Relaxed structures: Pnnm CaBr2(110) on Pnma SnSe(100)

3 cells of CaBr2(110) on 6 of SnSe(100), with [1-11] along [012]; the film is strained by −3.5% and −5.0% in the plane and +1.6% along its normal. The learned potential PET-MAD placed the film on the substrate, for up to three pairs of terminations. DFT then relaxed up to 6 Å on each side of the interface, with the rest of the substrate held and the rest of the film rigid, and the same atoms of each slab alone.

The interface (48 Br, 24 Ca, 48 Se and 48 Sn atoms), relaxed in r2SCAN+rVV10:
168
Lattice="4.1122 9.2161 0 -12.3366 0 0 0 0 56" pbc="T T F"
Sn -9.268 4.126 7.214
Sn -5.156 4.126 7.214
Sn -1.044 4.126 7.214
Sn -5.156 8.734 7.214
Sn -1.044 8.734 7.214
Sn 3.068 8.734 7.214
Se -7.212 2.27 7.519
Se -3.1 2.27 7.519
Se 1.012 2.27 7.519
Se -7.212 6.878 7.519
Se -3.1 6.878 7.519
Se 1.012 6.878 7.519
Se -9.27 4.575 9.917
Se -5.158 4.575 9.917
Se -1.045 4.575 9.917
Se -5.158 9.184 9.917
Se -1.045 9.184 9.917
Se 3.067 9.184 9.917
Sn -11.327 1.81 10.219
Sn -7.215 1.81 10.219
Sn -3.103 1.81 10.219
Sn -7.215 6.418 10.219
Sn -3.103 6.418 10.219
Sn 1.01 6.418 10.219
Sn -9.252 2.869 12.978
Sn -5.14 2.869 12.978
Sn -1.028 2.869 12.978
Sn -5.14 7.477 12.978
Sn -1.028 7.477 12.978
Sn 3.084 7.477 12.978
Se -11.309 0.089 13.314
Se -7.196 0.089 13.314
Se -3.084 0.089 13.314
Se -7.196 4.697 13.314
Se -3.084 4.697 13.314
Se 1.028 4.697 13.314
Se -9.252 2.393 15.703
Se -5.14 2.393 15.703
Se -1.028 2.393 15.703
Se -5.14 7.001 15.703
Se -1.028 7.001 15.703
Se 3.084 7.001 15.703
Sn -11.309 0.565 16.039
Sn -7.196 0.565 16.039
Sn -3.084 0.565 16.039
Sn -7.196 5.173 16.039
Sn -3.084 5.173 16.039
Sn 1.028 5.173 16.039
Sn -9.252 4.043 18.721
Sn -5.14 4.043 18.721
Sn -1.028 4.043 18.721
Sn -5.14 8.651 18.721
Sn -1.028 8.651 18.721
Sn 3.084 8.651 18.721
Se -11.309 2.216 19.057
Se -7.196 2.216 19.057
Se -3.084 2.216 19.057
Se -7.196 6.824 19.057
Se -3.084 6.824 19.057
Se 1.028 6.824 19.057
Se -9.252 4.519 21.446
Se -5.14 4.519 21.446
Se -1.028 4.519 21.446
Se -5.14 9.128 21.446
Se -1.028 9.128 21.446
Se 3.084 9.128 21.446
Sn -11.309 1.739 21.782
Sn -7.196 1.739 21.782
Sn -3.084 1.739 21.782
Sn -7.196 6.347 21.782
Sn -3.084 6.347 21.782
Sn 1.028 6.347 21.782
Sn -9.238 2.825 24.544
Sn -5.152 2.808 24.501
Sn -1.009 2.796 24.477
Sn -5.128 7.39 24.542
Sn 3.09 7.401 24.532
Sn -1.012 7.424 24.556
Se -3.077 4.642 24.732
Se -11.297 0.023 24.818
Se -3.076 0.051 24.791
Se -7.195 4.667 24.843
Se -7.196 0.038 24.87
Se 1.032 4.659 24.861
Se -1.032 2.343 27.158
Se -9.256 2.357 27.248
Se -5.14 2.368 27.204
Se -5.107 6.933 27.232
Se 3.085 6.971 27.243
Se -1.012 6.964 27.276
Sn -3.055 5.046 27.421
Sn -11.324 0.484 27.493
Sn -7.189 0.534 27.532
Sn -3.084 0.487 27.485
Sn 1.045 5.123 27.537
Sn -7.174 5.112 27.551
Br -4.394 4.118 30.543
Br -7.04 7.233 30.529
Br -1.419 1.214 30.591
Br -5.416 0.386 31.453
Br -8.224 3.44 31.464
Br 1.419 6.506 31.468
Ca -3.329 2.283 32.331
Ca -6.108 5.337 32.339
Ca 3.525 8.407 32.317
Ca -8.067 0.774 32.449
Ca 1.449 3.793 32.411
Ca -1.211 6.946 32.451
Br -3.961 7.225 32.939
Br -10.801 1.049 33.019
Br -1.266 4.2 33.005
Br -2.25 0.476 34.328
Br -4.996 3.55 34.34
Br -7.747 6.626 34.342
Br -7.672 1.136 35.239
Br -10.439 4.196 35.216
Br -0.822 7.292 35.242
Br -11.381 0.584 36.785
Br -1.786 3.656 36.785
Br -4.527 6.728 36.785
Ca -1.789 0.889 37.185
Ca -9.33 2.424 37.186
Ca -4.531 3.961 37.185
Ca 0.265 5.497 37.186
Ca -7.272 7.033 37.185
Ca -2.476 8.569 37.186
Br -4.536 1.191 37.585
Br -7.277 4.263 37.585
Br 2.318 7.335 37.585
Br -8.144 0.734 39.154
Br 1.451 3.806 39.154
Br -1.29 6.878 39.154
Br -1.452 1.182 40.059
Br -4.194 4.254 40.059
Br -6.936 7.326 40.059
Br -5.06 0.721 41.627
Br -7.801 3.793 41.627
Br 1.794 6.865 41.627
Ca -7.805 1.026 42.027
Ca -3.009 2.561 42.028
Ca 1.79 4.098 42.027
Ca -5.75 5.633 42.028
Ca -0.951 7.17 42.027
Ca 3.845 8.705 42.028
Br -10.551 1.327 42.427
Br -0.956 4.399 42.427
Br -3.698 7.472 42.427
Br -1.974 0.726 43.941
Br -4.716 3.798 43.941
Br -7.457 6.87 43.941
Br -7.386 1.4 44.921
Br -10.127 4.472 44.921
Br -0.532 7.544 44.921
Br -11.156 0.784 46.148
Br -1.561 3.856 46.148
Br -4.302 6.928 46.148
Ca -1.547 1.107 46.709
Ca -4.288 4.179 46.709
Ca -7.03 7.251 46.709
Ca -9.071 2.656 46.955
Ca 0.524 5.728 46.955
Ca -2.217 8.8 46.955
Br -4.178 1.519 47.742
Br -6.919 4.591 47.742
Br 2.676 7.663 47.742
Br -8.16 0.709 48.727
Br 1.435 3.781 48.727
Br -1.306 6.853 48.727

The strained slab of Pnnm CaBr2(110) alone (48 Br and 24 Ca atoms), relaxed in r2SCAN+rVV10:
72
Lattice="4.1122 9.2161 0 -12.3366 0 0 0 0 32" pbc="T T F"
Br -1.484 1.157 6.88
Br -4.226 4.229 6.88
Br -6.967 7.301 6.88
Br -5.467 0.347 7.864
Br -8.209 3.419 7.864
Br 1.387 6.491 7.864
Ca -3.315 2.282 8.651
Ca -6.056 5.354 8.651
Ca 3.539 8.426 8.651
Ca -8.098 0.759 8.898
Ca 1.497 3.832 8.898
Ca -1.244 6.904 8.898
Br -10.825 1.083 9.46
Br -1.23 4.155 9.46
Br -3.971 7.227 9.46
Br -2.258 0.466 10.687
Br -4.999 3.538 10.687
Br -7.741 6.61 10.687
Br -7.671 1.141 11.667
Br -10.412 4.213 11.667
Br -0.817 7.285 11.667
Br -11.428 0.538 13.178
Br -1.833 3.61 13.178
Br -4.574 6.682 13.178
Ca -1.836 0.843 13.579
Ca -9.377 2.378 13.579
Ca -4.578 3.915 13.579
Ca 0.218 5.45 13.579
Ca -7.319 6.987 13.579
Ca -2.524 8.522 13.579
Br -4.583 1.145 13.979
Br -7.324 4.217 13.979
Br 2.271 7.289 13.979
Br -8.191 0.687 15.547
Br 1.404 3.759 15.547
Br -1.338 6.832 15.547
Br -1.5 1.136 16.452
Br -4.241 4.207 16.452
Br -6.983 7.28 16.452
Br -5.107 0.675 18.02
Br -7.849 3.747 18.02
Br 1.747 6.819 18.02
Ca -7.852 0.98 18.421
Ca -3.056 2.515 18.421
Ca 1.743 4.051 18.421
Ca -5.798 5.587 18.421
Ca -0.998 7.124 18.421
Ca 3.797 8.659 18.421
Br -10.598 1.281 18.821
Br -1.003 4.353 18.821
Br -3.745 7.426 18.821
Br -2.021 0.679 20.334
Br -4.763 3.751 20.334
Br -7.504 6.824 20.334
Br -7.433 1.354 21.314
Br -10.174 4.426 21.314
Br -0.579 7.498 21.314
Br -11.203 0.737 22.541
Br -1.608 3.809 22.541
Br -4.349 6.882 22.541
Ca -1.594 1.061 23.103
Ca -4.335 4.133 23.103
Ca -7.077 7.205 23.103
Ca -9.118 2.61 23.349
Ca 0.477 5.682 23.349
Ca -2.264 8.754 23.349
Br -4.225 1.472 24.136
Br -6.966 4.545 24.136
Br 2.629 7.617 24.136
Br -8.207 0.662 25.12
Br 1.388 3.735 25.12
Br -1.353 6.807 25.12
